Relaxed point defects in MgHf5N6 (C2/m)

Each is one defect in a periodic cell, named by the atoms that it adds and removes. Nearby atoms may have rearranged, and its site needn't be the most stable one. Unless it was free, the lattice is the bulk crystal's, which may come from another functional.

Ge in place of one Mg atom (GeHf30Mg5N36), relaxed in r2SCAN:
72
Lattice="-3.683 0 10.3889 4.5778 -4.7743 10.3823 9.1556 0 20.7646" pbc="T T T"
Hf 0.915 -1.583 5.192
Hf 2.742 -1.54 7.774
N 3.654 -3.159 9.049
N 0.925 -1.571 9.082
Hf -0.911 -1.588 10.388
N 2.733 -1.576 11.683
Hf 3.654 -3.212 12.997
Hf 0.909 -1.55 12.985
N 4.55 -4.772 14.305
N 1.834 -3.197 14.286
N -0.915 -1.573 14.285
N 4.588 -1.57 14.281
Mg 2.74 -4.772 15.578
Hf 5.493 -3.187 15.574
Hf 2.74 -1.579 15.578
N 6.438 -4.772 16.828
N 3.646 -3.197 16.87
N 0.891 -1.57 16.875
N 6.394 -1.573 16.871
Hf 4.587 -4.772 18.157
Hf 1.826 -3.212 18.159
Hf 7.32 -3.231 18.156
Hf 4.57 -1.55 18.171
N 8.232 -1.611 19.431
N 2.756 -4.772 19.467
N 8.212 -4.772 19.493
N 5.503 -3.199 19.464
N 2.747 -1.576 19.473
Ge 0.899 -4.772 20.772
Mg 6.406 -4.772 20.767
Hf 3.667 -3.182 20.77
Hf 0.898 -1.566 20.772
Hf 6.391 -1.588 20.768
N 4.596 -4.772 22.038
N 1.826 -3.159 22.107
N 7.311 -3.194 22.066
N 4.554 -1.571 22.074
Hf 2.742 -4.772 23.382
Hf 8.236 -4.772 23.363
Hf 5.487 -3.221 23.367
Hf 8.232 -1.558 23.379
Hf 2.738 -1.54 23.382
N 6.375 -4.772 24.694
N 3.663 -3.197 24.668
N 9.166 -3.201 24.663
N 6.412 -1.573 24.668
Mg 4.569 -4.772 25.959
Mg 10.067 -4.772 25.962
Hf 7.317 -3.191 25.961
Hf 4.564 -1.583 25.964
N 8.26 -4.772 27.226
N 5.469 -3.201 27.257
N 10.972 -3.197 27.253
N 8.224 -1.573 27.253
Hf 11.893 -4.772 28.538
Hf 6.403 -1.559 28.541
Hf 6.399 -4.772 28.557
Hf 9.148 -3.221 28.553
N 10.039 -4.772 29.883
N 7.324 -3.195 29.855
Mg 8.229 -4.772 31.154
Hf 5.476 -3.204 31.154
Hf 10.968 -3.182 31.15
N 6.423 -4.772 32.428
N 11.879 -4.772 32.454
N 9.132 -3.199 32.456
N 6.403 -1.611 32.49
Hf 10.048 -4.772 33.763
Hf 7.316 -3.231 33.764
N 8.196 -4.772 35.092
Hf 9.142 -3.187 36.346
N 10.085 -4.772 37.616

Ge in place of one Hf atom (GeHf29Mg6N36), relaxed in r2SCAN:
72
Lattice="-3.683 0 10.3889 4.5778 -4.7743 10.3823 9.1556 0 20.7646" pbc="T T T"
Hf 0.942 -1.564 5.221
Hf 2.756 -1.548 7.795
N 3.671 -3.194 9.093
N 0.925 -1.578 9.088
Mg 4.575 -4.772 10.387
Hf -0.925 -1.574 10.393
N 2.725 -1.648 11.67
Hf 3.66 -3.202 12.981
Hf 0.889 -1.556 12.99
Ge 3.663 -0.002 12.984
N 4.555 -4.773 14.308
N 1.841 -3.193 14.275
N -0.926 -1.573 14.289
N 4.596 -1.647 14.29
Mg 2.747 -4.773 15.575
Hf 5.52 -3.207 15.604
Hf 2.725 -1.587 15.589
N 6.444 -4.773 16.857
N 3.65 -3.195 16.869
N 0.89 -1.577 16.883
N 6.396 -1.577 16.873
Hf 4.571 -4.772 18.188
Hf 1.819 -3.228 18.175
Hf 7.335 -3.222 18.177
Hf 4.564 -1.549 18.166
N 2.703 -4.772 19.506
N 8.217 -4.772 19.516
N 5.503 -3.193 19.47
N 2.747 -1.577 19.468
N 8.248 -1.575 19.475
Hf 6.379 -1.563 20.739
Mg 6.431 -4.771 20.805
Hf 3.653 -3.196 20.775
Hf 0.912 -1.587 20.762
N 4.611 -4.772 22.039
N 1.797 -3.193 22.075
N 7.302 -3.12 22.052
N 4.564 -1.573 22.06
Hf 2.737 -4.772 23.369
Hf 5.467 -3.213 23.372
Hf 2.75 -1.557 23.36
Hf 8.238 -1.569 23.363
N 6.35 -4.772 24.711
N 3.651 -3.198 24.672
N 9.174 -3.124 24.672
N 6.419 -1.577 24.657
Mg 10.046 -4.772 25.922
Mg 4.56 -4.772 25.975
Hf 7.304 -3.184 25.971
Hf 4.563 -1.575 25.957
N 8.259 -4.773 27.21
N 5.468 -3.193 27.264
N 10.974 -3.193 27.256
N 8.228 -1.576 27.251
Hf 11.906 -4.773 28.537
Hf 9.142 -3.222 28.549
Hf 6.397 -4.772 28.558
Hf 6.397 -1.543 28.558
N 10.033 -4.772 29.869
N 7.325 -3.193 29.851
Mg 8.234 -4.772 31.141
Hf 5.489 -3.183 31.145
Hf 10.956 -3.207 31.123
N 6.443 -4.772 32.405
N 11.921 -4.773 32.418
N 9.142 -3.197 32.443
N 6.375 -1.577 32.458
Hf 10.057 -4.772 33.746
Hf 7.328 -3.214 33.743
N 8.184 -4.772 35.076
Hf 9.141 -3.196 36.339
N 10.09 -4.772 37.61

Ge in place of one N atom (GeHf30Mg6N35), relaxed in r2SCAN:
72
Lattice="-3.683 0 10.3889 4.5778 -4.7743 10.3823 9.1556 0 20.7646" pbc="T T T"
N -0.046 -0.015 3.973
Hf 0.907 -1.594 5.215
Hf 2.743 -1.544 7.776
N 3.635 -3.18 9.033
N 0.922 -1.572 9.083
N -1.833 -0.027 9.067
Hf 4.516 -1.461 10.302
Hf 1.834 -3.183 10.395
Hf -0.919 -1.573 10.398
N 2.702 -1.541 11.678
N 0.056 -0.008 11.657
Hf 0.917 -1.554 12.989
Hf 3.656 -0.005 12.986
Hf 3.531 -3.214 13.094
Hf -1.775 -0.103 13.096
N 1.78 -3.204 14.34
N -0.888 -1.62 14.339
N 4.578 -1.548 14.315
Hf -0.014 -3.187 15.608
Hf 5.491 -3.186 15.565
Hf 2.737 -1.57 15.596
N 6.439 -4.771 16.83
N 3.64 -3.191 16.879
N 0.893 -1.566 16.889
N 6.399 -1.56 16.859
Hf 7.329 -3.203 18.138
Hf 4.583 -4.769 18.154
Hf 1.825 -3.211 18.19
Hf 4.58 -1.54 18.152
N 8.191 -4.715 19.449
N 5.558 -3.189 19.427
N 8.245 -1.594 19.434
N 2.765 -1.545 19.432
Mg 9.072 -0.154 20.639
Hf 3.788 -3.19 20.683
Mg 6.408 -4.77 20.77
Hf 6.404 -1.572 20.763
Mg 3.648 -0.007 20.772
Ge 1.759 -3.274 22
N 7.318 -3.181 22.07
N 4.593 -1.562 22.071
N 7.29 -0.026 22.05
Hf 5.484 -3.222 23.37
Hf 2.75 -1.5 23.421
Hf 8.243 -1.542 23.372
Hf 5.479 -0.003 23.372
N 6.376 -4.769 24.698
N 3.687 -3.203 24.698
N 9.166 -3.197 24.663
N 6.414 -1.575 24.663
Mg 4.58 -4.768 25.98
Mg 10.064 -4.767 25.965
Hf 7.322 -3.188 25.952
Hf 4.572 -1.585 25.968
Mg 7.313 -0.007 25.985
N 8.261 -4.76 27.232
N 5.484 -3.191 27.25
N 10.966 -3.199 27.264
N 8.222 -1.577 27.261
Hf 6.405 -4.759 28.54
Hf 11.892 -4.761 28.536
Hf 6.414 -1.559 28.541
Hf 9.151 -3.216 28.563
N 10.046 -4.763 29.882
N 7.328 -3.186 29.855
Hf 5.481 -3.186 31.156
N 6.413 -4.739 32.429
N 9.134 -3.196 32.456
N 6.39 -1.641 32.458
Hf 7.306 -3.215 33.76
N 8.213 -4.753 35.105
N 10.093 -4.773 37.63
